Relaxed structures: Sr2Pd4P3

In Sr2Pd4P3, one P atom in 15 (4-fold site) was replaced by Cl or Te. All runs used one cell of 45 atoms, in which the atoms and the lattice relaxed.

Sr2Pd4P3 (I-4m2), relaxed in PBEsol:
{"group": "I-4m2", "cell": {"a": 4.176, "c": 19.084}, "sites": [["P", "2c", 0, 0.5, 0.25], ["P", "4e", 0, 0, 0.4283], ["Pd", "4e", 0, 0, 0.3032], ["Pd", "4f", 0, 0.5, 0.0003], ["Sr", "4e", 0, 0, 0.1285]]}

Sr2Pd4P3 (I-4m2), relaxed in r2SCAN+D3(BJ)-ATM:
{"group": "I-4m2", "cell": {"a": 4.2, "c": 19.203}, "sites": [["P", "2b", 0, 0, 0.5], ["P", "4f", 0, 0.5, 0.6784], ["Pd", "4e", 0, 0, 0.2504], ["Pd", "4f", 0, 0.5, 0.5533], ["Sr", "4f", 0, 0.5, 0.1214]]}

Sr2Pd4P3 (I-4m2), relaxed in HSE06:
{"group": "I-4m2", "cell": {"a": 4.228, "c": 19.098}, "sites": [["P", "2c", 0, 0.5, 0.25], ["P", "4e", 0, 0, 0.4295], ["Pd", "4e", 0, 0, 0.3024], ["Pd", "4f", 0, 0.5, 0.0004], ["Sr", "4e", 0, 0, 0.1289]]}

Sr2Pd4P3 (I-4m2), relaxed in HSE12:
{"group": "I-4m2", "cell": {"a": 4.227, "c": 19.05}, "sites": [["P", "2b", 0, 0, 0.5], ["P", "4f", 0, 0.5, 0.6796], ["Pd", "4e", 0, 0, 0.2504], ["Pd", "4f", 0, 0.5, 0.5521], ["Sr", "4f", 0, 0.5, 0.121]]}

Cl substituting for P (4-fold site) in Sr2Pd4P3 (I-4m2), 1 in 15, relaxed in r2SCAN:
{"group": "I-4", "cell": {"a": 9.459, "c": 19.35}, "sites": [["Cl", "2c", 0, 0.5, 0.25], ["P", "4e", 0, 0, 0.0716], ["P", "8g", 0.0945, 0.7991, 0.7516], ["P", "8g", 0.1009, 0.2995, 0.4313], ["P", "8g", 0.1021, 0.2992, 0.5717], ["Pd", "4e", 0, 0, 0.1955], ["Pd", "4f", 0, 0.5, 0.0001], ["Pd", "8g", 0.0998, 0.8001, 0.9992], ["Pd", "8g", 0.0999, 0.7986, 0.5001], ["Pd", "8g", 0.1027, 0.2985, 0.6968], ["Pd", "8g", 0.1085, 0.2836, 0.3096], ["Sr", "4e", 0, 0, 0.3723], ["Sr", "8g", 0.0987, 0.3002, 0.13], ["Sr", "8g", 0.1, 0.3023, 0.8723]]}

Cl substituting for P (4-fold site) in Sr2Pd4P3 (I-4m2), 1 in 15, relaxed in PBEsol:
{"group": "I-4", "cell": {"a": 9.361, "c": 19.144}, "sites": [["Cl", "2c", 0, 0.5, 0.25], ["P", "4e", 0, 0, 0.0717], ["P", "8g", 0.0958, 0.7991, 0.7512], ["P", "8g", 0.1009, 0.2995, 0.4307], ["P", "8g", 0.1016, 0.2994, 0.5718], ["Pd", "4e", 0, 0, 0.196], ["Pd", "4f", 0, 0.5, 0.0001], ["Pd", "8g", 0.0995, 0.8, 0.9993], ["Pd", "8g", 0.0998, 0.7986, 0.5002], ["Pd", "8g", 0.1023, 0.2981, 0.6969], ["Pd", "8g", 0.1064, 0.2871, 0.3081], ["Sr", "4e", 0, 0, 0.3723], ["Sr", "8g", 0.0989, 0.3001, 0.1296], ["Sr", "8g", 0.1001, 0.3017, 0.8722]]}

Cl substituting for P (4-fold site) in Sr2Pd4P3 (I-4m2), 1 in 15, relaxed in r2SCAN+D3(BJ)-ATM:
{"group": "I-4", "cell": {"a": 9.416, "c": 19.282}, "sites": [["Cl", "2c", 0, 0.5, 0.25], ["P", "4e", 0, 0, 0.0718], ["P", "8g", 0.0949, 0.7991, 0.7515], ["P", "8g", 0.1008, 0.2996, 0.431], ["P", "8g", 0.102, 0.2993, 0.5719], ["Pd", "4e", 0, 0, 0.1956], ["Pd", "4f", 0, 0.5, 0.5], ["Pd", "8g", 0.0997, 0.8001, 0.9992], ["Pd", "8g", 0.0999, 0.7987, 0.5001], ["Pd", "8g", 0.1025, 0.2984, 0.6968], ["Pd", "8g", 0.1078, 0.2848, 0.3091], ["Sr", "4e", 0, 0, 0.3723], ["Sr", "8g", 0.0987, 0.3003, 0.13], ["Sr", "8g", 0.1001, 0.3021, 0.8722]]}

Cl substituting for P (4-fold site) in Sr2Pd4P3 (I-4m2), 1 in 15, relaxed in HSE06:
{"group": "I-4", "cell": {"a": 9.482, "c": 19.203}, "sites": [["Cl", "2c", 0, 0.5, 0.25], ["P", "4e", 0, 0, 0.0708], ["P", "8g", 0.0951, 0.7987, 0.752], ["P", "8g", 0.1011, 0.2992, 0.4324], ["P", "8g", 0.1019, 0.2999, 0.5705], ["Pd", "4e", 0, 0, 0.1964], ["Pd", "4f", 0, 0.5, 0], ["Pd", "8g", 0.0998, 0.799, 0.5001], ["Pd", "8g", 0.1, 0.8001, 0.9991], ["Pd", "8g", 0.1016, 0.2984, 0.6974], ["Pd", "8g", 0.108, 0.2839, 0.3092], ["Sr", "4e", 0, 0, 0.3717], ["Sr", "8g", 0.0989, 0.2996, 0.1306], ["Sr", "8g", 0.1002, 0.302, 0.8719]]}

Cl substituting for P (4-fold site) in Sr2Pd4P3 (I-4m2), 1 in 15, relaxed in HSE12:
{"group": "I-4", "cell": {"a": 9.482, "c": 19.148}, "sites": [["Cl", "2c", 0, 0.5, 0.25], ["P", "4e", 0, 0, 0.0708], ["P", "8g", 0.0958, 0.7984, 0.7522], ["P", "8g", 0.1012, 0.2994, 0.4327], ["P", "8g", 0.1018, 0.3001, 0.5703], ["Pd", "4e", 0, 0, 0.1968], ["Pd", "4f", 0, 0.5, 0.5001], ["Pd", "8g", 0.0997, 0.7992, 0.5001], ["Pd", "8g", 0.1001, 0.8002, 0.999], ["Pd", "8g", 0.1009, 0.2984, 0.6975], ["Pd", "8g", 0.1076, 0.2843, 0.3092], ["Sr", "4e", 0, 0, 0.3714], ["Sr", "8g", 0.0989, 0.2995, 0.1309], ["Sr", "8g", 0.1003, 0.3017, 0.8717]]}

Te substituting for P (4-fold site) in Sr2Pd4P3 (I-4m2), 1 in 15, relaxed in r2SCAN:
{"group": "I-4", "cell": {"a": 9.495, "c": 19.435}, "sites": [["P", "4e", 0, 0, 0.0713], ["P", "8g", 0.0907, 0.7986, 0.7501], ["P", "8g", 0.1005, 0.2997, 0.5712], ["P", "8g", 0.1023, 0.2985, 0.4313], ["Pd", "4e", 0, 0, 0.1956], ["Pd", "4f", 0, 0.5, 0.001], ["Pd", "8g", 0.0995, 0.7991, 0.4999], ["Pd", "8g", 0.0996, 0.8001, 0.9994], ["Pd", "8g", 0.1048, 0.3024, 0.6962], ["Pd", "8g", 0.1093, 0.2817, 0.3096], ["Sr", "4e", 0, 0, 0.3727], ["Sr", "8g", 0.0994, 0.3026, 0.8725], ["Sr", "8g", 0.1016, 0.2951, 0.1265], ["Te", "2c", 0, 0.5, 0.25]]}

Te substituting for P (4-fold site) in Sr2Pd4P3 (I-4m2), 1 in 15, relaxed in PBEsol:
{"group": "I-4", "cell": {"a": 9.4, "c": 19.252}, "sites": [["P", "4e", 0, 0, 0.0713], ["P", "8g", 0.0905, 0.7986, 0.7502], ["P", "8g", 0.1004, 0.2997, 0.5714], ["P", "8g", 0.1022, 0.2986, 0.4311], ["Pd", "4e", 0, 0, 0.1956], ["Pd", "4f", 0, 0.5, 0.0009], ["Pd", "8g", 0.0995, 0.799, 0.4999], ["Pd", "8g", 0.0995, 0.8002, 0.9995], ["Pd", "8g", 0.1049, 0.3023, 0.6961], ["Pd", "8g", 0.1093, 0.282, 0.3093], ["Sr", "4e", 0, 0, 0.3729], ["Sr", "8g", 0.0994, 0.3026, 0.8727], ["Sr", "8g", 0.1014, 0.2953, 0.1265], ["Te", "2c", 0, 0.5, 0.25]]}

Te substituting for P (4-fold site) in Sr2Pd4P3 (I-4m2), 1 in 15, relaxed in r2SCAN+D3(BJ)-ATM:
{"group": "I-4", "cell": {"a": 9.452, "c": 19.374}, "sites": [["P", "4e", 0, 0, 0.0714], ["P", "8g", 0.0905, 0.7987, 0.7502], ["P", "8g", 0.1005, 0.2997, 0.5713], ["P", "8g", 0.1022, 0.2986, 0.4312], ["Pd", "4e", 0, 0, 0.1955], ["Pd", "4f", 0, 0.5, 0.001], ["Pd", "8g", 0.0995, 0.7992, 0.4999], ["Pd", "8g", 0.0996, 0.8001, 0.9995], ["Pd", "8g", 0.1049, 0.3024, 0.6961], ["Pd", "8g", 0.1092, 0.2819, 0.3095], ["Sr", "4e", 0, 0, 0.3728], ["Sr", "8g", 0.0995, 0.3027, 0.8726], ["Sr", "8g", 0.1015, 0.2953, 0.1265], ["Te", "2c", 0, 0.5, 0.25]]}

Te substituting for P (4-fold site) in Sr2Pd4P3 (I-4m2), 1 in 15, relaxed in HSE06:
{"group": "I-4", "cell": {"a": 9.512, "c": 19.3}, "sites": [["P", "4e", 0, 0, 0.0704], ["P", "8g", 0.0903, 0.7981, 0.75], ["P", "8g", 0.1004, 0.3, 0.5699], ["P", "8g", 0.1025, 0.2985, 0.4322], ["Pd", "4e", 0, 0, 0.1965], ["Pd", "4f", 0, 0.5, 0.0011], ["Pd", "8g", 0.0995, 0.7994, 0.4999], ["Pd", "8g", 0.0997, 0.8001, 0.9994], ["Pd", "8g", 0.105, 0.3025, 0.6966], ["Pd", "8g", 0.109, 0.2817, 0.3089], ["Sr", "4e", 0, 0, 0.3723], ["Sr", "8g", 0.0995, 0.3027, 0.8722], ["Sr", "8g", 0.1016, 0.2944, 0.1272], ["Te", "2c", 0, 0.5, 0.25]]}

Te substituting for P (4-fold site) in Sr2Pd4P3 (I-4m2), 1 in 15, relaxed in HSE12:
{"group": "I-4", "cell": {"a": 9.508, "c": 19.26}, "sites": [["P", "4e", 0, 0, 0.0704], ["P", "8g", 0.0903, 0.7978, 0.75], ["P", "8g", 0.1003, 0.3002, 0.5696], ["P", "8g", 0.1026, 0.2985, 0.4324], ["Pd", "4e", 0, 0, 0.1968], ["Pd", "4f", 0, 0.5, 0.0011], ["Pd", "8g", 0.0995, 0.7995, 0.4998], ["Pd", "8g", 0.0998, 0.8002, 0.9994], ["Pd", "8g", 0.105, 0.3025, 0.6967], ["Pd", "8g", 0.1088, 0.2817, 0.3088], ["Sr", "4e", 0, 0, 0.3722], ["Sr", "8g", 0.0996, 0.3026, 0.872], ["Sr", "8g", 0.1016, 0.2942, 0.1274], ["Te", "2c", 0, 0.5, 0.25]]}
